Relaxed structures from a DFT study of Ir on Cu's site in Cu (Fm-3m)

They can include metastable forms and reference structures, such as a clean host or a free molecule. Learned potentials proposed many of the starting structures, and made any amorphous part.

A periodic cell (Cu107Ir), relaxed in PBEsol:
108
Lattice="0 0 10.6901 10.6901 0 0 0 10.6901 0" pbc="T T T"
Cu 1.779 0.004 1.783
Cu 5.319 0.003 1.801
Cu 8.93 0.003 1.802
Cu 0.006 1.793 1.785
Cu 3.553 1.792 1.785
Cu 7.124 1.808 1.801
Cu 1.78 3.572 1.783
Cu 5.335 3.575 1.785
Cu 8.913 3.575 1.785
Cu 0.003 5.348 1.783
Cu 3.556 5.349 1.783
Cu 7.124 5.349 1.783
Cu 1.779 7.125 1.783
Cu 5.335 7.122 1.785
Cu 8.913 7.122 1.785
Cu 0.007 8.904 1.785
Cu 3.552 8.905 1.785
Cu 7.125 8.889 1.801
Cu 0.004 0.003 3.566
Cu 3.555 0.004 3.566
Cu 7.125 0.003 3.57
Cu 1.779 1.79 3.565
Cu 5.336 1.793 3.568
Cu 8.914 1.792 3.569
Cu 0.002 3.571 3.564
Cu 3.557 3.571 3.563
Cu 7.125 3.573 3.566
Cu 1.78 5.348 3.563
Cu 5.338 5.349 3.565
Cu 8.911 5.348 3.565
Cu 0.002 7.126 3.564
Cu 3.557 7.126 3.564
Cu 7.124 7.124 3.566
Cu 1.779 8.907 3.565
Cu 5.336 8.904 3.569
Cu 8.914 8.904 3.568
Cu 1.779 0.003 5.341
Cu 5.338 0.004 5.341
Cu 8.912 0.003 5.341
Cu 0.003 1.79 5.341
Cu 3.556 1.79 5.341
Cu 7.125 1.79 5.341
Cu 1.78 3.57 5.341
Cu 5.338 3.572 5.341
Cu 8.912 3.572 5.341
Cu 0.001 5.348 5.341
Cu 3.558 5.348 5.341
Cu 7.125 5.348 5.341
Cu 1.779 7.127 5.341
Cu 5.338 7.124 5.342
Cu 8.911 7.125 5.341
Cu 0.003 8.907 5.342
Cu 3.556 8.907 5.341
Cu 7.125 8.907 5.341
Cu 0.004 0.003 7.117
Cu 3.555 0.004 7.117
Cu 7.124 0.003 7.112
Cu 1.779 1.79 7.118
Cu 5.336 1.793 7.114
Cu 8.913 1.792 7.114
Cu 0.002 3.571 7.119
Cu 3.557 3.571 7.119
Cu 7.125 3.573 7.117
Cu 1.779 5.348 7.12
Cu 5.338 5.348 7.118
Cu 8.911 5.348 7.118
Cu 0.002 7.126 7.119
Cu 3.557 7.126 7.119
Cu 7.125 7.124 7.117
Cu 1.779 8.907 7.118
Cu 5.335 8.905 7.114
Cu 8.914 8.904 7.114
Cu 1.779 0.003 8.9
Cu 5.319 0.004 8.881
Cu 8.93 0.003 8.882
Cu 0.006 1.792 8.897
Cu 3.553 1.792 8.897
Cu 7.124 1.808 8.882
Cu 1.779 3.572 8.9
Cu 5.335 3.575 8.898
Cu 8.913 3.576 8.897
Cu 0.003 5.348 8.9
Cu 3.556 5.348 8.9
Cu 7.124 5.348 8.9
Cu 1.779 7.124 8.9
Cu 5.336 7.122 8.897
Cu 8.913 7.121 8.897
Cu 0.007 8.904 8.898
Cu 3.552 8.905 8.897
Cu 7.124 8.888 8.882
Cu 0.008 0.003 10.686
Cu 3.55 0.003 10.686
Ir 7.125 0.003 10.687
Cu 1.779 1.79 10.686
Cu 5.32 1.808 10.687
Cu 8.929 1.809 10.686
Cu 0.004 3.573 10.686
Cu 3.555 3.573 10.686
Cu 7.124 3.577 10.686
Cu 1.78 5.348 10.687
Cu 5.338 5.349 10.686
Cu 8.911 5.348 10.686
Cu 0.004 7.123 10.686
Cu 3.555 7.124 10.686
Cu 7.124 7.12 10.686
Cu 1.779 8.907 10.686
Cu 5.319 8.889 10.686
Cu 8.93 8.888 10.687
